Relaxed structures: Fm-3m CoSi2(111) on P-3m1 BaMg2P2(0001)

4 cells of CoSi2(111) on 3 of BaMg2P2(0001), with [1-10] along [1-100]; the film is strained by +0.4% and +0.4% in the plane and −0.2% along its normal. The learned potential PET-MAD placed the film on the substrate, for up to three pairs of terminations. DFT then relaxed up to 6 Å on each side of the interface, with the rest of the substrate held and the rest of the film rigid, and the same atoms of each slab alone.

The interface (9 Ba, 16 Co, 18 Mg, 18 P and 32 Si atoms), relaxed in r2SCAN+rVV10:
93
Lattice="0 7.5345 0 -6.525 -3.7672 0 0 0 48" pbc="T T F"
Mg -4.356 -2.51 7.308
Mg -2.181 1.257 7.308
Mg -0.006 5.025 7.308
P -2.179 -1.256 7.859
P -4.354 2.511 7.859
P -0.004 2.511 7.859
Ba -6.524 -3.764 10.041
Ba -4.349 0.003 10.041
Ba -2.174 3.77 10.041
P -4.35 -2.511 12.126
P -2.175 1.256 12.126
P 0 5.023 12.126
Mg -2.175 -1.256 12.885
Mg -4.35 2.511 12.885
Mg 0 2.511 12.885
Mg -4.35 -2.511 14.742
Mg -2.175 1.256 14.742
Mg 0 5.023 14.742
P -2.175 -1.256 15.501
P -4.35 2.511 15.501
P 0 2.511 15.501
Ba -4.35 0 17.602
Ba 0 0 17.602
Ba -2.175 3.767 17.602
P -4.35 -2.511 19.704
P -2.175 1.256 19.704
P 0 5.023 19.704
Mg -2.175 -1.256 20.463
Mg -4.35 2.511 20.463
Mg 0 2.511 20.463
Mg -4.35 -2.511 22.32
Mg -2.175 1.256 22.32
Mg 0 5.023 22.32
P -2.175 -1.256 23.079
P -4.35 2.511 23.079
P 0 2.511 23.079
Ba -6.52 3.734 25.145
Ba -4.377 -0.003 25.155
Ba -2.131 3.795 25.221
P -2.209 1.242 26.964
P -4.361 -2.509 27.088
Mg -2.754 -0.919 28.274
Mg -3.843 2.798 28.264
Mg -0.049 1.218 28.36
P -0.049 5.575 28.49
Si -1.016 3.025 30.338
Si -4.236 4.941 30.264
Si -0.912 6.806 30.259
Si -4.206 1.107 30.364
Co -6.413 -2.584 30.914
Co -3.108 -0.741 30.89
Co -6.392 1.111 30.855
Co -3.186 3.037 30.879
Si -5.303 -0.739 31.698
Si -2.058 1.156 31.722
Si -5.344 3.041 31.706
Si -2.053 4.914 31.686
Si -6.407 -2.615 33.224
Si -3.136 -0.738 33.212
Si -6.405 1.141 33.19
Si -3.15 3.031 33.203
Co -5.31 -0.729 33.978
Co -2.056 1.15 33.99
Co -5.325 3.031 33.973
Co -2.051 4.911 33.967
Si -4.231 1.155 34.721
Si -0.962 3.035 34.719
Si -4.227 4.915 34.715
Si -0.971 6.797 34.718
Si -5.323 -0.744 36.266
Si -2.06 1.14 36.266
Si -5.323 3.023 36.266
Si -2.06 4.907 36.266
Co -4.237 1.139 37.025
Co -0.975 3.023 37.025
Co -4.237 4.906 37.025
Co -0.975 6.79 37.025
Si -6.41 -2.627 37.789
Si -3.147 -0.744 37.789
Si -6.41 1.14 37.789
Si -3.147 3.023 37.789
Si -4.237 1.135 39.322
Si -0.975 3.018 39.322
Si -4.237 4.902 39.322
Si -0.975 6.785 39.322
Co -6.413 -2.635 40.087
Co -3.15 -0.751 40.087
Co -6.413 1.132 40.087
Co -3.15 3.016 40.087
Si -5.325 -0.747 40.7
Si -2.063 1.136 40.7
Si -5.325 3.02 40.7
Si -2.063 4.903 40.7

The strained slab of Fm-3m CoSi2(111) alone (16 Co and 32 Si atoms), relaxed in r2SCAN+rVV10:
48
Lattice="0 7.5345 0 -6.525 -3.7672 0 0 0 24" pbc="T T F"
Si -4.222 1.154 6.792
Si -0.959 3.038 6.792
Si -4.222 4.921 6.792
Si -0.959 6.805 6.792
Co -6.394 -2.607 7.439
Co -3.131 -0.724 7.439
Co -6.394 1.16 7.439
Co -3.131 3.043 7.439
Si -5.305 -0.723 8.184
Si -2.043 1.161 8.184
Si -5.305 3.045 8.184
Si -2.043 4.928 8.184
Si -6.396 -2.613 9.717
Si -3.134 -0.729 9.717
Si -6.396 1.155 9.717
Si -3.134 3.038 9.717
Co -5.307 -0.726 10.485
Co -2.045 1.157 10.485
Co -5.307 3.041 10.485
Co -2.045 4.924 10.485
Si -4.217 1.161 11.217
Si -0.955 3.044 11.217
Si -4.217 4.928 11.217
Si -0.955 6.812 11.217
Si -5.317 -0.746 12.769
Si -2.055 1.138 12.769
Si -5.317 3.021 12.769
Si -2.055 4.905 12.769
Co -4.232 1.137 13.527
Co -0.969 3.021 13.527
Co -4.232 4.904 13.527
Co -0.969 6.788 13.527
Si -6.404 -2.63 14.292
Si -3.142 -0.746 14.292
Si -6.404 1.138 14.292
Si -3.142 3.021 14.292
Si -4.232 1.132 15.824
Si -0.969 3.016 15.824
Si -4.232 4.9 15.824
Si -0.969 6.783 15.824
Co -6.407 -2.637 16.59
Co -3.145 -0.753 16.59
Co -6.407 1.13 16.59
Co -3.145 3.014 16.59
Si -5.32 -0.749 17.203
Si -2.057 1.134 17.203
Si -5.32 3.018 17.203
Si -2.057 4.901 17.203
